Relaxed crystal structures

LaRuSiO5 (R-3m), relaxed in r2SCAN:
{"group": "R-3m", "cell": {"a": 5.682, "c": 20.323}, "sites": [["La", "6c", 0, 0, 0.2402], ["Ru", "6c", 0, 0, 0.388], ["Si", "6c", 0, 0, 0.0779], ["O", "3a", 0, 0, 0], ["O", "9e", 0.5, 0, 0], ["O", "18h", 0.1523, 0.8477, 0.109]]}

LaRuSiO5 (P21/c), relaxed in r2SCAN:
{"group": "P2_1/n", "cell": {"a": 7.323, "b": 11.404, "c": 5.068, "beta": 104.98}, "sites": [["La", "4e", 0.2089, 0.1143, 0.0939], ["Ru", "4e", 0.8185, 0.0722, 0.357], ["Si", "4e", 0.0168, 0.347, 0.2197], ["O", "4e", 0.974, 0.2169, 0.3187], ["O", "4e", 0.153, 0.421, 0.4618], ["O", "4e", 0.109, 0.3213, -0.0356], ["O", "4e", 0.8186, 0.4176, 0.1077], ["O", "4e", 1.0263, 0.9661, 0.2717]]}

LaRuSiO5 (P21/c), no spin, relaxed in r2SCAN:
{"group": "P2_1/n", "cell": {"a": 6.862, "b": 11.503, "c": 5.273, "beta": 107.03}, "sites": [["La", "4e", 0.2494, 0.114, 0.1149], ["Ru", "4e", 0.8437, 0.0631, 0.3811], ["Si", "4e", 0.0374, 0.3422, 0.235], ["O", "4e", 1.0008, 0.2114, 0.3169], ["O", "4e", 0.155, 0.4165, 0.4961], ["O", "4e", 0.1484, 0.3236, 0], ["O", "4e", 0.8314, 0.4158, 0.0957], ["O", "4e", 0.0248, 0.9621, 0.2349]]}

LaRuSiO5 (P212121), relaxed in r2SCAN:
{"group": "P2_12_12_1", "cell": {"a": 7.426, "b": 5.775, "c": 9.059}, "sites": [["La", "4a", 0.5761, 0.7258, 0.4076], ["Ru", "4a", -0.0037, -0.0064, 0.2483], ["Si", "4a", 0.3419, 0.2627, 0.4556], ["O", "4a", 0.1729, 0.2413, 0.3379], ["O", "4a", 0.8491, 0.2458, 0.1613], ["O", "4a", 0.5111, 0.313, 0.3463], ["O", "4a", 0.3339, 0.4929, 0.5613], ["O", "4a", 0.3622, 0.0171, 0.5439]]}

LaRuSiO5 (P21), no spin, relaxed in r2SCAN:
{"group": "P2_1", "cell": {"a": 5.618, "b": 9.091, "c": 7.494, "beta": 90.03}, "sites": [["La", "2a", 0.7347, 0.4076, 0.2856], ["La", "2a", 0.235, 0.0788, 0.2208], ["Ru", "2a", 0.0206, 0.2386, 0.7443], ["Ru", "2a", 0.4737, 0.2414, 0.7475], ["Si", "2a", 0.2581, 0.4677, 0.0644], ["Si", "2a", 0.7577, 0.0234, 0.4446], ["O", "2a", 0.2453, 0.3769, 0.8738], ["O", "2a", 0.7464, 0.1171, 0.6332], ["O", "2a", 0.2494, 0.1457, 0.5711], ["O", "2a", 0.7477, 0.3293, 0.8825], ["O", "2a", 0.2925, 0.3409, 0.2141], ["O", "2a", 0.7896, 0.1481, 0.2912], ["O", "2a", 0.5013, 0.5674, 0.061], ["O", "2a", 0.9918, 0.9162, 0.4398], ["O", "2a", 0.0036, 0.5553, 0.0755], ["O", "2a", 0.5129, 0.9272, 0.426]]}

LaRuSiO5 (C2/c), relaxed in r2SCAN:
{"group": "C2/c", "cell": {"a": 6.644, "b": 9.175, "c": 7.034, "beta": 113.76}, "sites": [["La", "4e", 0, 0.1598, 0.25], ["Ru", "4b", 0.5, 0, 0.5], ["Si", "4e", 0, 0.187, 0.75], ["O", "4e", 0.5, 0.0864, 0.75], ["O", "8f", 0.1755, 0.0779, 0.9234], ["O", "8f", 0.3919, 0.2147, 0.3779]]}

LaRhSiO5 (C2/c), no spin, relaxed in r2SCAN:
{"group": "C2/c", "cell": {"a": 6.664, "b": 9.066, "c": 7.13, "beta": 114.08}, "sites": [["La", "4e", 0, 0.1626, 0.25], ["Rh", "4b", 0.5, 0, 0.5], ["Si", "4e", 0, 0.1892, 0.75], ["O", "4e", 0.5, 0.0932, 0.75], ["O", "8f", 0.1785, 0.0784, 0.9195], ["O", "8f", 0.3957, 0.2095, 0.3779]]}

LaRhSiO5 (P212121), no spin, relaxed in r2SCAN:
{"group": "P2_12_12_1", "cell": {"a": 7.149, "b": 6.039, "c": 8.877}, "sites": [["La", "4a", 0.504, 0.7249, 0.4079], ["Rh", "4a", -0.0041, -0.0051, 0.2474], ["Si", "4a", 0.306, 0.261, 0.4763], ["O", "4a", 0.1159, 0.242, 0.3699], ["O", "4a", 0.8532, 0.2479, 0.1499], ["O", "4a", 0.464, 0.3167, 0.3498], ["O", "4a", 0.2941, 0.4856, 0.5825], ["O", "4a", 0.324, 0.0191, 0.5618]]}

LaRuSiO5 (Pbam), relaxed in r2SCAN:
{"group": "Pbam", "cell": {"a": 7.636, "b": 8.65, "c": 5.632}, "sites": [["La", "4g", 0.1522, 0.1782, 0], ["Ru", "4f", 0, 0.5, 0.278], ["Si", "4h", 0.3992, 0.3648, 0.5], ["O", "4e", 0, 0, 0.3018], ["O", "4g", 0.1631, 0.4525, 0], ["O", "4h", 0.19, 0.4233, 0.5], ["O", "8i", 0.4092, 0.2322, 0.2748]]}

LaRuSiO5 (P21), relaxed in r2SCAN:
{"group": "P2_1", "cell": {"a": 9.098, "b": 7.504, "c": 5.602, "beta": 90.07}, "sites": [["La", "2a", 0.4124, 0.515, 0.4838], ["La", "2a", 0.0831, 0.4501, 0.9873], ["Ru", "2a", 0.2451, 0.9758, 0.7688], ["Ru", "2a", 0.2479, -0.021, 0.2257], ["Si", "2a", 0.472, 0.2927, 0.0081], ["Si", "2a", 0.0275, 0.6736, 0.5072], ["O", "2a", 0.3845, 0.1014, 0.9953], ["O", "2a", 0.1228, 0.8619, 0.4966], ["O", "2a", 0.155, 0.8026, 0.9994], ["O", "2a", 0.3383, 0.1155, 0.4979], ["O", "2a", 0.3447, 0.441, 0.0423], ["O", "2a", 0.1523, 0.5197, 0.5368], ["O", "2a", 0.576, 0.2923, 0.2459], ["O", "2a", 0.9245, 0.6706, 0.7477], ["O", "2a", 0.5642, 0.3065, 0.7589], ["O", "2a", 0.9348, 0.6581, 0.2568]]}

LaRuSiO5 (P-1), relaxed in r2SCAN:
{"group": "P-1", "cell": {"a": 5.608, "b": 5.708, "c": 7.053, "alpha": 104.38, "beta": 103.01, "gamma": 108.05}, "sites": [["La", "2i", 0.3487, 0.6702, 0.2363], ["Ru", "1a", 0, 0, 0], ["Ru", "1b", 0, 0, 0.5], ["Si", "2i", 0.3075, 0.681, 0.7439], ["O", "2i", 0.0833, 0.9117, 0.2471], ["O", "2i", 0.0941, 0.6717, 0.8684], ["O", "2i", 0.2516, 0.3948, 0.5808], ["O", "2i", 0.3176, 0.8809, 0.6134], ["O", "2i", 0.4089, 0.2428, 0.0749]]}

LaRuSiO5 (C2/c), relaxed in r2SCAN+rVV10:
{"group": "C2/c", "cell": {"a": 6.61, "b": 9.179, "c": 6.987, "beta": 113.84}, "sites": [["La", "4e", 0, 0.1581, 0.25], ["Ru", "4b", 0.5, 0, 0.5], ["Si", "4e", 0, 0.1877, 0.75], ["O", "4e", 0.5, 0.0878, 0.75], ["O", "8f", 0.1756, 0.079, 0.9265], ["O", "8f", 0.3913, 0.2142, 0.3783]]}

LaRuSiO5 (Pbam), relaxed in r2SCAN+rVV10:
{"group": "Pbam", "cell": {"a": 7.607, "b": 8.635, "c": 5.617}, "sites": [["La", "4g", 0.152, 0.178, 0], ["Ru", "4f", 0, 0.5, 0.2776], ["Si", "4h", 0.3994, 0.3644, 0.5], ["O", "4e", 0, 0, 0.3013], ["O", "4g", 0.1639, 0.452, 0], ["O", "4h", 0.1896, 0.4225, 0.5], ["O", "8i", 0.409, 0.2319, 0.2745]]}

LaRuSiO5 (P-1), relaxed in r2SCAN:
{"group": "P-1", "cell": {"a": 6.865, "b": 6.954, "c": 9.007, "alpha": 111.04, "beta": 100.1, "gamma": 94.23}, "sites": [["La", "2i", 0.0536, 0.0575, 0.2831], ["La", "2i", 0.3971, 0.3622, 0.7455], ["Ru", "2i", 0.1307, 0.6411, 0.0036], ["Ru", "2i", 0.3866, 0.1143, 0.9991], ["Si", "2i", 0.1074, 0.6165, 0.3495], ["Si", "2i", 0.4424, 0.7983, 0.6356], ["O", "2i", 0.0206, 0.6111, 0.7582], ["O", "2i", 0.0415, 0.2177, 0.5833], ["O", "2i", 0.1432, 0.3257, 0.9413], ["O", "2i", 0.1744, 0.9391, 0.0352], ["O", "2i", 0.2418, 0.705, 0.2488], ["O", "2i", 0.267, 0.608, 0.5062], ["O", "2i", 0.3281, 0.9869, 0.7384], ["O", "2i", 0.3933, 0.1505, 0.4563], ["O", "2i", 0.4218, 0.6662, 0.0036], ["O", "2i", 0.4414, 0.294, 0.2371]]}

LaGaSiO5 (P-1), no spin, relaxed in r2SCAN:
{"group": "P-1", "cell": {"a": 6.66, "b": 7.078, "c": 9.282, "alpha": 111.24, "beta": 100, "gamma": 94.62}, "sites": [["La", "2i", 0.0486, 0.0926, 0.3121], ["La", "2i", 0.3923, 0.3272, 0.7549], ["Ga", "2i", 0.1518, 0.7143, 0.0126], ["Ga", "2i", 0.34, 0.211, 1.058], ["Si", "2i", 0.0997, 0.6168, 0.3243], ["Si", "2i", 0.4301, 0.7632, 0.6166], ["O", "2i", 0.0424, 0.6057, 0.7838], ["O", "2i", 0.0393, 0.2072, 0.6038], ["O", "2i", 0.1299, 0.2926, 0.9419], ["O", "2i", 0.2033, 0.9984, 0.0838], ["O", "2i", 0.238, 0.6996, 0.2254], ["O", "2i", 0.2358, 0.594, 0.4809], ["O", "2i", 0.3245, 0.9534, 0.7166], ["O", "2i", 0.3966, 0.1773, 0.4682], ["O", "2i", 0.4323, 0.6806, -0.0061], ["O", "2i", 0.4639, 0.3566, 0.2757]]}

LaGaSiO5 (C2/c), no spin, relaxed in r2SCAN:
{"group": "C2/c", "cell": {"a": 6.667, "b": 9.006, "c": 6.782, "beta": 110.36}, "sites": [["La", "4e", 0, 0.1637, 0.25], ["Ga", "4b", 0.5, 0, 0.5], ["Si", "4e", 0, 0.1865, 0.75], ["O", "4e", 0.5, 0.0745, 0.75], ["O", "8f", 0.17, 0.0774, 0.9221], ["O", "8f", 0.3918, 0.2084, 0.3826]]}

LaRuSiO5 (C2/c), relaxed in HSE06:
{"group": "C2/c", "cell": {"a": 6.655, "b": 9.104, "c": 7.072, "beta": 113.63}, "sites": [["La", "4e", 0, 0.163, 0.25], ["Ru", "4b", 0.5, 0, 0.5], ["Si", "4e", 0, 0.1859, 0.75], ["O", "4e", 0.5, 0.0856, 0.75], ["O", "8f", 0.1764, 0.0753, 0.9188], ["O", "8f", 0.3935, 0.2146, 0.3784]]}

LaRuSiO5 (P-1), relaxed in HSE06:
{"group": "P-1", "cell": {"a": 6.857, "b": 6.957, "c": 9.051, "alpha": 112.16, "beta": 99.55, "gamma": 94.14}, "sites": [["La", "2i", 0.0568, 0.058, 0.2865], ["La", "2i", 0.3996, 0.3587, 0.7491], ["Ru", "2i", 0.1307, 0.6415, 0.0044], ["Ru", "2i", 0.3871, 0.1151, 1.0026], ["Si", "2i", 0.104, 0.6149, 0.3458], ["Si", "2i", 0.4372, 0.795, 0.6359], ["O", "2i", 0.019, 0.6159, 0.7617], ["O", "2i", 0.047, 0.2183, 0.5873], ["O", "2i", 0.1426, 0.3264, 0.9419], ["O", "2i", 0.1798, 0.9455, 0.0411], ["O", "2i", 0.2408, 0.7046, 0.2484], ["O", "2i", 0.2587, 0.611, 0.5048], ["O", "2i", 0.3264, 0.9871, 0.7452], ["O", "2i", 0.397, 0.154, 0.4542], ["O", "2i", 0.4248, 0.6689, 0.0038], ["O", "2i", 0.4508, 0.2986, 0.2388]]}
